Relaxed point defects in Dy3La3Cu2Si2S14 (P3)

Each is one defect in a periodic cell, named by the atoms that it adds and removes. Nearby atoms may have rearranged, and its site needn't be the most stable one. Unless it was free, the lattice is the bulk crystal's, which may come from another functional.

Dy in place of one S atom (Cu4Dy7La6S27Si4, charge +4, atomic moments summing to 0.6 μB), loosely relaxed in r2SCAN+rVV10:
48
Lattice="10.0731 0 0 5.0365 8.7235 0 0 0 11.4809" pbc="T T T"
S 4.703 0.978 0.222
S 6.893 3.656 0.167
S 3.499 4.214 0.201
S 10.082 5.989 0.212
Si 5.047 2.956 0.944
Dy 9.526 3.16 1.138
Dy 7.868 7.766 1.148
Dy 12.805 6.764 1.293
S 1.633 1.483 1.522
S 5.436 6.596 1.538
S 7.978 0.83 1.553
Cu 10.033 0.047 1.669
S 11.588 4.638 2.869
S 5.08 2.986 3.043
S 8.298 5.086 3.021
Si 9.958 4.42 4.145
La 2.6 2.092 4.233
Dy 9.749 7.377 4.163
La 7.219 1.468 4.29
La 5.483 5.599 4.322
S 13.09 7.413 4.373
S 7.172 7.979 4.431
Cu 15.048 8.628 4.486
S 9.849 2.346 4.681
S 4.802 0.89 5.798
S 3.499 4.169 5.927
S 6.916 3.74 6.02
S 10.095 5.537 5.967
Si 5.07 2.958 6.682
S 8.007 0.827 7.237
S 5.37 6.603 7.218
Cu 10.073 0.068 7.281
S 1.749 1.442 7.263
Dy 12.709 6.806 7.256
Dy 7.851 7.681 7.41
Dy 9.585 3.092 7.473
S 10.35 7.788 8.579
S 5.016 2.852 8.748
S 11.64 4.686 8.748
S 8.26 5.148 8.77
Si 10.089 5.911 9.571
La 7.036 1.125 10.034
La 2.48 2.103 10.035
La 5.538 5.575 10.007
S 9.687 2.238 10.117
S 13.362 7.322 10.141
S 7.099 7.987 10.081
Cu 10.044 0.028 10.194

Dy in place of one S atom (Cu4Dy7La6S27Si4, charge -2, atomic moments summing to 2.1 μB), relaxed in r2SCAN+rVV10:
48
Lattice="10.0731 0 0 5.0365 8.7235 0 0 0 11.4809" pbc="T T T"
S 6.889 3.615 0.244
S 3.464 4.069 0.173
S 10.098 6.106 0.234
S 4.686 0.913 0.276
Si 5.041 2.913 0.975
Dy 12.689 6.513 1.373
S 5.277 6.405 1.54
Dy 7.741 7.437 1.51
S 1.612 1.279 1.596
Dy 9.558 2.962 1.628
S 7.886 0.72 1.667
Cu 14.977 8.608 1.687
Dy 10.518 8.596 2.802
S 11.601 4.464 2.885
S 8.214 4.96 2.952
S 5.043 2.842 3.083
Si 10.092 5.886 3.657
La 5.325 5.603 4.322
La 2.593 1.87 4.396
S 13.024 7.433 4.384
S 6.895 7.827 4.354
Cu 14.891 8.704 4.483
S 9.835 2.221 4.552
La 7.123 1.659 4.858
S 4.738 0.1 5.356
S 10.181 5.578 5.865
S 3.493 4.187 6.002
S 7.088 4.253 6.145
Si 5.257 3.065 6.671
Dy 8.06 7.242 6.862
Dy 12.543 6.828 7.075
S 1.852 1.378 7.302
Dy 9.716 3.181 7.263
S 5.247 6.67 7.288
Cu 10.109 0.123 7.403
S 8.04 0.947 7.445
S 10.277 7.835 8.571
S 5.044 2.925 8.815
S 11.642 4.719 8.761
S 8.32 5.104 8.814
Si 10.099 5.963 9.596
La 5.503 5.572 10.015
La 7.081 1.143 10.136
La 2.465 1.922 10.051
S 13.324 7.313 10.208
S 9.728 2.239 10.314
S 7.08 7.877 10.284
Cu 15.074 8.721 10.345

Dy in place of one Cu atom (Cu3Dy7La6S28Si4, charge +2), loosely relaxed in r2SCAN+rVV10:
48
Lattice="10.0731 0 0 5.0365 8.7235 0 0 0 11.4809" pbc="T T T"
S 4.714 0.937 0.12
S 3.492 4.166 0.13
S 10.073 5.816 0.105
S 6.909 3.613 0.159
Si 5.037 2.904 0.861
Dy 9.569 3.093 1.382
Dy 12.661 6.737 1.368
Dy 7.973 7.604 1.377
S 8.005 0.78 1.518
S 1.713 1.394 1.529
S 5.392 6.554 1.517
Cu 10.069 0.008 1.698
S 11.606 4.614 2.837
S 8.264 5.093 2.844
S 10.35 7.752 2.836
S 5.028 2.902 2.962
Si 10.074 5.821 3.705
La 6.986 1.128 4.194
La 2.52 2.115 4.19
La 5.609 5.49 4.189
S 9.69 2.33 4.418
S 13.266 7.207 4.427
S 7.26 7.883 4.413
Dy 5.038 8.709 5.504
S 10.069 5.816 5.828
S 4.675 0.964 5.865
S 6.91 3.579 5.911
S 3.531 4.19 5.879
Si 5.036 2.907 6.686
Dy 12.575 6.663 7.148
Dy 8.08 7.554 7.147
S 8.064 0.74 7.229
S 1.643 1.373 7.234
Dy 9.549 3.21 7.154
S 5.405 6.616 7.236
Cu 10.066 0.013 8.197
S 11.593 4.586 8.616
S 8.251 5.113 8.637
S 10.378 7.748 8.607
S 5.029 2.901 8.763
Si 10.077 5.82 9.496
La 7.094 1.118 10.024
La 2.461 2.011 10.019
La 5.56 5.588 10.024
S 9.714 2.208 10.192
S 13.352 7.284 10.185
S 7.15 7.918 10.181
Cu 5.038 8.7 10.589

Dy in place of one Cu atom (Cu3Dy7La6S28Si4, charge +1, atomic moments summing to 0.6 μB), loosely relaxed in r2SCAN+rVV10:
48
Lattice="10.0731 0 0 5.0365 8.7235 0 0 0 11.4809" pbc="T T T"
S 4.715 0.946 0.121
S 3.501 4.165 0.127
S 10.066 5.819 0.097
S 6.911 3.609 0.156
Si 5.042 2.907 0.883
Dy 9.55 3.076 1.422
Dy 12.668 6.725 1.387
Dy 7.973 7.604 1.41
S 8.004 0.758 1.51
S 1.713 1.394 1.53
S 5.395 6.546 1.508
Cu 5.036 8.722 1.698
S 11.602 4.606 2.832
S 8.251 5.093 2.85
S 10.357 7.743 2.827
S 5.057 2.918 2.978
Si 10.069 5.817 3.696
La 7.028 1.09 4.225
La 2.543 2.119 4.191
La 5.566 5.559 4.223
S 9.703 2.354 4.398
S 13.232 7.194 4.433
S 7.293 7.894 4.399
Dy 15.105 8.722 5.488
S 10.064 5.815 5.819
S 4.679 0.963 5.876
S 6.904 3.586 5.909
S 3.52 4.184 5.898
Si 5.039 2.909 6.681
Dy 9.573 3.175 7.106
Dy 12.561 6.681 7.115
Dy 8.072 7.581 7.114
S 8.057 0.738 7.239
S 1.657 1.369 7.247
S 5.408 6.615 7.242
Cu 10.069 0.013 8.193
S 11.584 4.59 8.605
S 8.249 5.109 8.615
S 10.367 7.753 8.602
S 5.032 2.899 8.764
Si 10.065 5.821 9.483
La 7.097 1.118 10.014
La 2.458 2.014 10.01
La 5.566 5.587 10.01
S 9.714 2.206 10.217
S 13.346 7.277 10.19
S 7.146 7.919 10.21
Cu 5.028 8.696 10.587

Dy in place of one Si atom (Cu4Dy7La6S28Si3, charge -1), loosely relaxed in r2SCAN+rVV10:
48
Lattice="10.0731 0 0 5.0365 8.7235 0 0 0 11.4809" pbc="T T T"
S 4.693 0.602 0.006
S 3.235 4.356 0.027
S 7.191 3.763 0.055
S 10.069 5.812 0.114
Dy 5.031 2.888 1.074
Dy 9.571 3.136 1.369
Dy 12.647 6.719 1.371
Dy 8.007 7.589 1.368
S 7.993 0.822 1.543
S 5.392 6.535 1.543
Cu 10.077 0.014 1.63
S 1.757 1.406 1.556
S 11.609 4.614 2.895
S 8.264 5.095 2.914
S 10.359 7.754 2.882
S 5.042 2.916 3.524
Si 10.08 5.826 3.757
La 7.096 1.113 4.393
La 2.457 2.04 4.384
La 5.583 5.6 4.391
S 9.703 2.226 4.489
S 13.366 7.277 4.479
S 7.163 7.944 4.475
Cu 5.039 8.717 4.512
S 10.076 5.825 5.857
S 4.708 0.929 6.027
S 3.491 4.186 6.044
S 6.925 3.613 6.07
Si 5.04 2.906 6.772
Dy 9.548 3.082 7.21
Dy 12.688 6.715 7.202
Dy 7.987 7.635 7.204
S 8.005 0.757 7.278
S 1.701 1.416 7.286
S 5.428 6.553 7.269
Cu 0.002 0.002 7.359
S 11.577 4.595 8.601
S 8.264 5.125 8.616
S 10.382 7.725 8.589
S 5.032 2.903 8.861
Si 10.075 5.818 9.49
La 7.088 1.117 10.048
La 2.467 2.027 10.046
La 5.562 5.589 10.047
S 9.736 2.204 10.146
S 13.35 7.318 10.14
S 7.116 7.915 10.134
Cu 15.101 8.715 10.204

Cu in place of one S atom (Cu5Dy6La6S27Si4, charge +1), loosely relaxed in r2SCAN+rVV10:
48
Lattice="10.0731 0 0 5.0365 8.7235 0 0 0 11.4809" pbc="T T T"
S 4.687 0.956 0.158
S 6.927 3.534 0.193
S 3.57 4.179 0.174
Cu 10.126 5.805 0.711
Si 5.059 2.887 0.974
Dy 12.952 6.693 1.446
Dy 7.893 7.818 1.444
S 7.995 0.671 1.533
S 1.676 1.457 1.536
Dy 9.446 2.876 1.456
S 5.519 6.536 1.532
Cu 5.063 8.705 1.662
S 11.533 4.604 2.595
S 8.325 5.137 2.637
S 10.403 7.641 2.597
S 5.053 2.888 3.063
Si 10.09 5.798 3.651
La 7.095 1.044 4.327
La 2.451 2.056 4.326
La 5.649 5.575 4.338
S 9.69 2.2 4.428
S 13.402 7.225 4.416
S 7.208 7.949 4.415
Cu 5.067 8.689 4.461
S 10.102 5.793 5.756
S 4.707 0.921 5.913
S 3.535 4.172 5.922
S 6.943 3.563 5.953
Si 5.06 2.882 6.698
Dy 9.56 3.076 7.247
Dy 12.701 6.684 7.236
S 8.014 0.715 7.255
S 1.706 1.414 7.274
S 5.466 6.534 7.262
Dy 8.012 7.623 7.25
Cu 5.058 8.705 7.345
S 11.59 4.61 8.716
S 8.328 5.1 8.74
S 10.382 7.686 8.708
S 5.05 2.884 8.781
Si 10.106 5.803 9.816
La 7.072 1.043 10.027
La 2.459 2.074 10.028
La 5.656 5.556 10.027
S 9.688 2.189 10.201
S 13.409 7.233 10.201
S 7.193 7.943 10.189
Cu 5.066 8.692 10.267

Cu in place of one S atom (Cu5Dy6La6S27Si4, charge +3), loosely relaxed in r2SCAN+rVV10:
48
Lattice="10.0731 0 0 5.0365 8.7235 0 0 0 11.4809" pbc="T T T"
S 6.886 3.588 0.154
S 3.525 4.167 0.202
S 10.097 5.951 0.203
S 4.703 0.909 0.296
Si 5.056 2.901 0.979
Dy 9.496 3.085 1.214
Dy 12.831 6.694 1.34
Dy 7.87 7.686 1.316
S 1.62 1.454 1.482
S 5.443 6.548 1.472
Cu 10.025 0.011 1.595
S 7.951 0.751 1.554
S 11.659 4.575 2.797
S 8.265 5.029 2.89
S 5.102 2.966 3.07
Si 9.986 4.696 4.034
S 7.167 8.037 4.092
La 2.584 2.122 4.239
La 7.168 1.309 4.344
La 5.574 5.623 4.322
Cu 10.078 0.06 4.408
S 13.331 7.399 4.369
S 9.806 2.518 4.617
Cu 9.093 7.581 4.971
S 10.198 5.879 5.778
S 4.762 0.959 5.865
S 3.501 4.22 5.922
S 6.909 3.689 6.029
Si 5.033 2.963 6.709
Cu 10.073 0.057 7.241
S 8.004 0.799 7.233
S 1.72 1.449 7.241
S 5.434 6.603 7.212
Dy 12.732 6.766 7.188
Dy 9.555 3.096 7.424
Dy 7.862 7.718 7.545
S 10.385 7.778 8.595
S 11.623 4.65 8.69
S 4.997 2.859 8.786
S 8.284 5.15 8.751
Si 10.118 5.893 9.563
La 5.547 5.548 10
La 7.028 1.065 10.053
La 2.457 2.075 10.061
S 9.663 2.213 10.115
S 13.365 7.268 10.146
S 7.106 7.965 10.174
Cu 15.069 8.72 10.186

Cu in place of one S atom (Cu5Dy6La6S27Si4, charge -1), loosely relaxed in r2SCAN+rVV10:
48
Lattice="10.0731 0 0 5.0365 8.7235 0 0 0 11.4809" pbc="T T T"
S 4.707 0.943 0.233
S 6.911 3.577 0.209
S 3.525 4.166 0.191
S 10.113 5.902 0.203
Si 5.051 2.904 0.991
S 7.933 0.69 1.527
S 1.648 1.459 1.503
Dy 9.53 3.104 1.528
S 5.429 6.568 1.53
Dy 12.802 6.656 1.451
Dy 8.006 7.668 1.546
Cu 10.046 0.022 1.608
S 11.52 4.723 2.917
S 8.195 5.024 2.957
S 5.036 3.029 3.07
Cu 9.463 8.286 3.747
Si 9.964 6.003 3.805
La 2.53 2.005 4.214
La 7.059 1.175 4.264
La 5.577 5.585 4.343
S 13.304 7.29 4.415
S 9.72 2.202 4.451
S 7.177 7.882 4.479
Cu 15.09 8.695 4.482
S 4.722 0.89 5.902
S 3.503 4.136 5.945
S 10.046 5.702 5.95
S 6.901 3.593 6.003
Si 5.031 2.874 6.717
Dy 9.59 3.069 7.209
Dy 12.663 6.721 7.176
Dy 7.968 7.589 7.228
S 8.002 0.745 7.263
S 1.723 1.397 7.285
S 5.403 6.536 7.281
Cu 5.045 8.719 7.346
S 11.611 4.62 8.701
S 8.277 5.084 8.731
S 10.358 7.758 8.651
S 5.023 2.867 8.811
Si 10.086 5.85 9.567
La 7.077 1.074 10.076
La 2.444 2.02 10.08
La 5.6 5.581 10.067
S 9.68 2.208 10.198
S 13.379 7.258 10.182
S 7.161 7.93 10.202
Cu 5.039 8.707 10.233

Cu in place of one S atom (Cu5Dy6La6S27Si4, charge -3), loosely relaxed in r2SCAN+rVV10:
48
Lattice="10.0731 0 0 5.0365 8.7235 0 0 0 11.4809" pbc="T T T"
S 7.127 3.651 0.118
S 10.137 5.876 0.092
S 4.59 0.926 0.225
S 3.545 4.277 0.159
Dy 9.483 3.142 1.201
Dy 12.75 6.684 1.378
S 8.028 0.739 1.53
Si 3.834 2.513 1.453
Dy 7.968 7.657 1.546
Cu 0.091 0.087 1.612
Cu 1.848 1.555 1.587
S 5.431 6.587 1.584
S 11.628 4.549 2.831
S 8.323 5.084 2.916
S 10.437 7.727 2.888
S 5.188 2.991 3.045
Si 10.15 5.793 3.74
La 7.15 1.133 4.278
La 2.548 2.016 4.298
La 5.645 5.594 4.314
Cu 5.12 8.717 4.425
S 9.768 2.206 4.525
S 13.422 7.291 4.485
S 7.228 7.891 4.492
S 10.174 5.812 5.845
S 4.778 0.96 5.944
S 6.964 3.6 5.97
S 3.57 4.189 5.967
Si 5.093 2.919 6.728
Dy 9.598 3.043 7.207
Dy 12.791 6.758 7.219
Dy 8.007 7.639 7.196
S 8.033 0.764 7.306
S 1.757 1.404 7.261
S 5.479 6.55 7.311
Cu 0.043 0.004 7.384
S 11.65 4.641 8.6
S 8.337 5.145 8.595
S 10.422 7.782 8.615
S 5.094 2.928 8.817
Si 10.131 5.863 9.481
La 2.479 2.112 10
S 9.739 2.22 10.037
La 7.078 1.198 10.201
La 5.719 5.546 10.192
S 13.416 7.31 10.18
S 7.198 7.959 10.171
Cu 0.061 0.019 10.309

Cu in place of one S atom (Cu5Dy6La6S27Si4, charge +2, atomic moments summing to 0.4 μB), loosely relaxed in r2SCAN+rVV10:
48
Lattice="10.0731 0 0 5.0365 8.7235 0 0 0 11.4809" pbc="T T T"
S 6.891 3.584 0.162
S 3.513 4.171 0.198
S 10.1 5.932 0.184
S 4.703 0.926 0.259
Si 5.046 2.907 0.975
Dy 9.517 3.078 1.243
Dy 12.802 6.709 1.391
Dy 7.953 7.684 1.437
S 1.653 1.424 1.538
S 5.453 6.555 1.514
Cu 10.043 0.007 1.643
S 7.971 0.76 1.551
S 11.633 4.584 2.83
S 8.224 5.02 2.875
S 5.07 2.973 3.065
Si 9.943 4.76 4.049
La 7.091 1.241 4.316
La 2.571 2.061 4.261
La 5.545 5.614 4.326
S 13.316 7.385 4.369
Cu 9.484 7.84 4.448
S 7.166 7.957 4.401
Cu 10.07 0.018 4.461
S 9.769 2.551 4.619
S 10.091 6.03 5.728
S 4.741 0.97 5.912
S 3.478 4.207 5.918
S 6.899 3.672 6.006
Si 5.027 2.974 6.715
S 7.996 0.786 7.239
S 5.398 6.576 7.246
Dy 12.698 6.756 7.175
Cu 10.068 0.034 7.295
S 1.716 1.426 7.265
Dy 7.899 7.659 7.295
Dy 9.543 3.06 7.419
S 10.353 7.778 8.58
S 11.598 4.646 8.66
S 8.269 5.139 8.712
S 5.007 2.897 8.795
Si 10.091 5.888 9.54
La 7.031 1.064 10.05
La 5.573 5.584 10.03
La 2.472 2.034 10.052
S 9.676 2.2 10.142
S 13.356 7.269 10.173
S 7.141 7.948 10.189
Cu 15.092 8.701 10.218

Cu in place of one S atom (Cu5Dy6La6S27Si4, charge -2, atomic moments summing to 0.5 μB), loosely relaxed in r2SCAN+rVV10:
48
Lattice="10.0731 0 0 5.0365 8.7235 0 0 0 11.4809" pbc="T T T"
S 7.114 3.654 0.13
S 10.13 5.879 0.099
S 4.585 0.925 0.236
S 3.5 4.249 0.153
Dy 9.454 3.155 1.225
Dy 12.736 6.699 1.395
S 8.034 0.739 1.527
Si 3.871 2.547 1.459
Dy 7.998 7.601 1.494
Cu 0.105 0.094 1.571
Cu 1.867 1.566 1.594
S 5.432 6.59 1.566
S 11.632 4.556 2.846
S 8.315 5.091 2.923
S 10.433 7.729 2.889
S 5.213 2.993 3.051
Si 10.145 5.8 3.75
La 7.155 1.133 4.288
La 2.569 2.034 4.317
La 5.634 5.607 4.315
Cu 0.08 0.005 4.437
S 9.774 2.218 4.514
S 13.426 7.296 4.484
S 7.227 7.922 4.481
S 4.784 0.957 5.941
S 10.162 5.815 5.854
S 6.963 3.608 5.963
S 3.573 4.19 5.968
Si 5.102 2.915 6.727
Dy 9.6 3.056 7.201
Dy 12.78 6.765 7.226
Dy 8.015 7.632 7.202
S 8.04 0.773 7.311
S 1.762 1.407 7.26
S 5.482 6.555 7.3
Cu 0.045 0.008 7.384
S 11.654 4.639 8.612
S 8.331 5.132 8.6
S 10.414 7.784 8.623
S 5.084 2.916 8.819
Si 10.126 5.856 9.482
La 2.472 2.076 9.986
S 9.751 2.208 10.057
La 7.088 1.191 10.196
La 5.703 5.532 10.171
S 13.41 7.288 10.191
S 7.194 7.942 10.158
Cu 5.086 8.718 10.283

Cu in place of one La atom (Cu5Dy6La5S28Si4, charge -2), loosely relaxed in r2SCAN+rVV10:
48
Lattice="10.0731 0 0 5.0365 8.7235 0 0 0 11.4809" pbc="T T T"
S 10.09 5.828 0.109
S 4.689 0.958 0.181
S 6.903 3.58 0.208
S 3.515 4.172 0.208
Si 5.044 2.904 0.985
Dy 9.561 3.08 1.43
S 1.696 1.46 1.547
Dy 7.911 7.673 1.518
Cu 0.013 0.014 1.645
S 8.011 0.78 1.569
S 5.449 6.568 1.551
Dy 12.819 6.711 1.584
S 8.278 5.126 2.795
S 11.595 4.583 2.898
S 10.365 7.732 2.883
S 5.031 2.908 3.07
Si 10.075 5.811 3.747
Cu 6.586 4.275 3.879
La 7.092 1.061 4.367
La 2.446 2.014 4.359
S 7.176 7.92 4.41
S 9.696 2.178 4.488
S 13.336 7.26 4.475
Cu 5.051 8.611 4.517
S 10.021 5.782 5.842
S 4.702 1.005 5.938
S 3.466 4.181 5.921
S 6.898 3.699 5.988
Si 5.007 2.993 6.686
Dy 12.752 6.69 7.086
Dy 7.889 7.562 7.053
Dy 9.52 3.074 7.167
S 7.978 0.779 7.308
S 1.679 1.391 7.302
Cu 10.039 0.007 7.438
S 5.376 6.565 7.38
S 11.592 4.618 8.609
S 10.326 7.746 8.568
S 8.251 5.102 8.659
S 5.047 2.94 8.793
Si 10.073 5.839 9.492
La 2.46 2.049 10.038
La 7.065 1.078 10.063
La 5.575 5.641 10.12
S 9.691 2.224 10.202
S 7.153 7.976 10.232
S 13.329 7.289 10.281
Cu 15.089 8.72 10.3

Cu in place of one La atom (Cu5Dy6La5S28Si4, charge -1, atomic moments summing to 0.8 μB), loosely relaxed in r2SCAN+rVV10:
48
Lattice="10.0731 0 0 5.0365 8.7235 0 0 0 11.4809" pbc="T T T"
S 10.091 5.835 0.124
S 4.688 0.958 0.185
S 6.905 3.58 0.211
S 3.518 4.174 0.213
Si 5.047 2.905 0.986
Dy 9.553 3.085 1.407
S 1.689 1.457 1.548
S 5.447 6.574 1.544
Dy 12.798 6.701 1.533
Dy 7.92 7.671 1.478
Cu 10.075 0.012 1.615
S 8 0.775 1.577
S 8.28 5.136 2.796
S 11.591 4.583 2.905
S 10.363 7.736 2.908
S 5.036 2.916 3.075
Si 10.073 5.807 3.761
Cu 6.598 4.276 3.873
La 2.47 2.064 4.348
La 7.044 1.065 4.372
S 7.193 7.958 4.413
S 9.709 2.098 4.485
S 13.362 7.212 4.467
Cu 5.042 8.522 4.499
S 3.478 4.226 5.92
S 10.015 5.779 5.855
S 4.682 1.031 5.953
S 6.916 3.687 5.978
Si 5.016 3.016 6.695
Dy 7.903 7.564 7.104
Dy 9.521 3.082 7.195
Dy 12.744 6.679 7.168
S 7.97 0.76 7.279
S 1.673 1.398 7.281
Cu 10.035 0.013 7.444
S 5.383 6.573 7.369
S 11.584 4.61 8.627
S 10.332 7.747 8.578
S 8.252 5.104 8.671
S 5.047 2.956 8.796
Si 10.07 5.843 9.508
La 2.461 2.054 10.037
La 7.057 1.076 10.061
La 5.584 5.645 10.117
S 9.682 2.222 10.187
S 7.159 7.982 10.211
S 13.333 7.286 10.253
Cu 15.092 8.721 10.28

Cu in place of one Dy atom (Cu5Dy5La6S28Si4, charge -2), loosely relaxed in r2SCAN+rVV10:
48
Lattice="10.0731 0 0 5.0365 8.7235 0 0 0 11.4809" pbc="T T T"
S 10.141 6.1 0.129
S 4.636 0.979 0.176
S 6.863 3.567 0.205
S 3.453 4.202 0.203
Si 5.01 2.932 0.934
Dy 12.646 6.726 1.437
S 7.887 0.643 1.466
S 5.405 6.566 1.54
Dy 7.971 7.592 1.453
Cu 10.006 0.055 1.588
S 1.733 1.353 1.584
Cu 10.322 2.835 2.488
S 8.257 5.07 2.881
S 10.322 7.758 2.947
S 5.017 2.919 3.04
S 11.644 4.66 2.998
Si 10.017 5.81 3.773
La 7.143 1.141 4.222
La 2.511 2.006 4.348
La 5.625 5.581 4.296
S 13.384 7.279 4.465
S 7.169 7.923 4.502
S 9.748 2.185 4.615
Cu 5.06 8.689 4.571
S 4.774 0.956 5.893
S 3.549 4.167 5.935
S 10.036 5.807 5.888
S 6.937 3.6 5.983
Si 5.071 2.898 6.724
Dy 12.71 6.74 7.182
Dy 7.977 7.612 7.2
S 7.998 0.73 7.253
S 1.768 1.401 7.314
Dy 9.558 3.039 7.312
S 5.44 6.542 7.282
Cu 0.026 0.008 7.365
S 10.376 7.783 8.557
S 11.608 4.645 8.67
S 8.286 5.132 8.726
S 5.005 2.877 8.808
Si 10.104 5.903 9.541
S 9.636 2.186 10.012
La 7.068 1.067 10.113
La 2.352 2.072 10.131
La 5.586 5.563 10.095
S 13.382 7.242 10.118
S 7.136 7.94 10.187
Cu 15.09 8.71 10.151

Cu in place of one Dy atom (Cu5Dy5La6S28Si4, charge -1, atomic moments summing to 0.8 μB), loosely relaxed in r2SCAN+rVV10:
48
Lattice="10.0731 0 0 5.0365 8.7235 0 0 0 11.4809" pbc="T T T"
S 10.146 6.093 0.13
S 4.635 0.974 0.204
S 6.865 3.572 0.219
S 3.47 4.211 0.209
Si 5.015 2.934 0.951
Dy 12.631 6.69 1.418
Dy 8.027 7.574 1.442
S 7.872 0.62 1.486
S 5.401 6.68 1.536
Cu 10.023 0.195 1.59
S 1.722 1.459 1.564
Cu 10.23 2.838 2.437
S 8.269 5.027 2.841
S 11.612 4.597 3.001
S 10.341 7.721 2.954
S 5.013 2.916 3.056
Si 9.995 5.788 3.788
La 7.121 1.118 4.261
La 5.63 5.566 4.306
La 2.514 2.011 4.394
S 13.377 7.249 4.451
S 7.177 7.923 4.454
S 9.737 2.161 4.602
Cu 5.057 8.665 4.569
S 4.762 0.95 5.91
S 10.018 5.781 5.893
S 6.939 3.589 5.988
S 3.554 4.172 5.951
Si 5.073 2.895 6.736
S 8.003 0.722 7.245
Dy 12.719 6.732 7.194
Dy 7.988 7.612 7.202
S 1.762 1.403 7.3
Dy 9.551 3.043 7.321
S 5.455 6.543 7.271
Cu 0.03 0.004 7.351
S 10.383 7.783 8.556
S 11.609 4.643 8.672
S 8.285 5.133 8.732
S 5.015 2.882 8.819
Si 10.106 5.904 9.535
S 9.644 2.18 10.02
La 7.069 1.074 10.099
La 2.369 2.085 10.1
La 5.593 5.569 10.088
S 13.385 7.245 10.124
Cu 15.099 8.709 10.129
S 7.148 7.952 10.198

Cu in place of one Si atom (Cu5Dy6La6S28Si3, charge -3), loosely relaxed in r2SCAN+rVV10:
48
Lattice="10.0731 0 0 5.0365 8.7235 0 0 0 11.4809" pbc="T T T"
S 4.69 0.743 0.134
S 10.082 5.82 0.089
S 7.091 3.69 0.172
S 3.335 4.286 0.15
Cu 5.042 2.906 0.86
Dy 9.518 3.132 1.337
Dy 12.67 6.676 1.338
Dy 8.032 7.641 1.335
S 8.018 0.781 1.544
S 5.399 6.559 1.549
Cu 0.004 0.008 1.63
S 1.714 1.397 1.561
S 11.602 4.615 2.892
S 8.264 5.103 2.902
S 10.36 7.75 2.876
S 5.036 2.914 3.139
Si 10.076 5.827 3.752
La 7.059 1.214 4.276
La 2.562 2.021 4.271
La 5.52 5.518 4.281
S 9.748 2.221 4.53
S 13.339 7.31 4.522
S 7.14 7.906 4.515
Cu 5.034 8.711 4.555
S 10.067 5.825 5.854
S 4.731 0.935 5.965
S 6.913 3.63 6.01
S 3.486 4.167 5.977
Si 5.039 2.908 6.717
Dy 9.592 3.048 7.231
Dy 12.697 6.774 7.222
Dy 7.931 7.612 7.226
S 8.003 0.799 7.33
S 1.736 1.397 7.339
S 5.393 6.534 7.325
Cu 0.002 0.004 7.403
S 11.608 4.614 8.598
S 8.267 5.089 8.624
S 10.351 7.745 8.595
S 5.03 2.907 8.808
Si 10.078 5.82 9.464
La 7.02 1.22 10.201
La 2.582 2.036 10.2
S 9.782 2.212 10.18
La 5.511 5.483 10.205
S 13.321 7.35 10.168
S 7.112 7.867 10.164
Cu 5.034 8.709 10.227

Cu in place of one Si atom (Cu5Dy6La6S28Si3, charge -2, atomic moments summing to 0.8 μB), loosely relaxed in r2SCAN+rVV10:
48
Lattice="10.0731 0 0 5.0365 8.7235 0 0 0 11.4809" pbc="T T T"
S 4.687 0.758 0.123
S 10.075 5.823 0.103
S 7.058 3.652 0.214
S 3.327 4.26 0.186
Cu 5.017 2.917 0.874
Dy 9.54 3.122 1.356
Dy 12.673 6.692 1.37
Dy 8.022 7.642 1.351
S 8.017 0.778 1.548
S 5.407 6.555 1.547
Cu 0.003 0.005 1.631
S 1.711 1.401 1.561
S 11.601 4.623 2.904
S 8.268 5.105 2.908
S 10.361 7.758 2.884
S 5.052 2.956 3.094
Si 10.071 5.835 3.766
La 7.082 1.187 4.282
La 2.528 2.034 4.275
La 5.549 5.563 4.295
S 9.74 2.231 4.516
S 13.353 7.314 4.506
S 7.151 7.927 4.498
Cu 0.007 0.001 4.551
S 4.735 0.957 5.938
S 10.064 5.83 5.87
S 6.914 3.625 5.992
S 3.503 4.168 5.961
Si 5.048 2.914 6.726
Dy 9.586 3.049 7.227
Dy 12.694 6.761 7.209
Dy 7.94 7.611 7.214
S 8.003 0.783 7.318
S 1.735 1.395 7.326
S 5.4 6.536 7.315
Cu 0.004 0.002 7.394
S 11.606 4.608 8.613
S 8.258 5.077 8.649
S 10.351 7.74 8.595
S 5.036 2.908 8.819
Si 10.077 5.817 9.478
La 7.036 1.167 10.173
La 2.544 2.019 10.164
S 9.753 2.2 10.181
La 5.537 5.52 10.177
S 13.331 7.307 10.175
S 7.11 7.878 10.163
Cu 5.021 8.699 10.221

Si in place of one S atom (Cu4Dy6La6S27Si5, charge -2), loosely relaxed in r2SCAN+rVV10:
48
Lattice="10.0731 0 0 5.0365 8.7235 0 0 0 11.4809" pbc="T T T"
S 4.67 0.962 0.176
S 6.916 3.562 0.211
S 3.545 4.202 0.193
Si 10.075 5.807 0.266
Si 5.043 2.904 0.958
Dy 9.566 3.164 1.43
Dy 12.593 6.705 1.429
Dy 8.039 7.577 1.422
S 7.982 0.734 1.531
S 1.687 1.452 1.54
S 5.452 6.564 1.535
Cu 10.072 0.016 1.592
S 11.623 4.614 3.009
S 8.247 5.082 3.022
S 10.342 7.773 2.991
S 5.033 2.906 3.054
Si 10.071 5.827 3.817
La 7.086 1.095 4.319
La 2.445 2.045 4.318
La 5.582 5.6 4.32
S 9.697 2.214 4.48
S 13.362 7.279 4.481
S 7.146 7.944 4.47
Cu 5.03 8.714 4.521
S 4.695 0.97 5.906
S 6.897 3.587 5.945
S 3.526 4.177 5.92
S 10.069 5.825 5.906
Si 5.037 2.909 6.718
Dy 9.548 3.082 7.209
Dy 12.685 6.72 7.2
Dy 7.979 7.63 7.205
S 7.993 0.762 7.286
S 1.708 1.422 7.293
S 5.42 6.548 7.285
Cu 10.074 0.007 7.362
S 11.586 4.586 8.55
S 10.384 7.751 8.547
S 8.245 5.121 8.563
S 5.03 2.908 8.806
Si 10.071 5.824 9.55
La 7.047 1.018 10.083
La 2.392 2.118 10.085
S 9.639 2.197 10.139
La 5.669 5.607 10.087
S 13.405 7.242 10.146
S 7.169 8 10.127
Cu 5.037 8.713 10.168
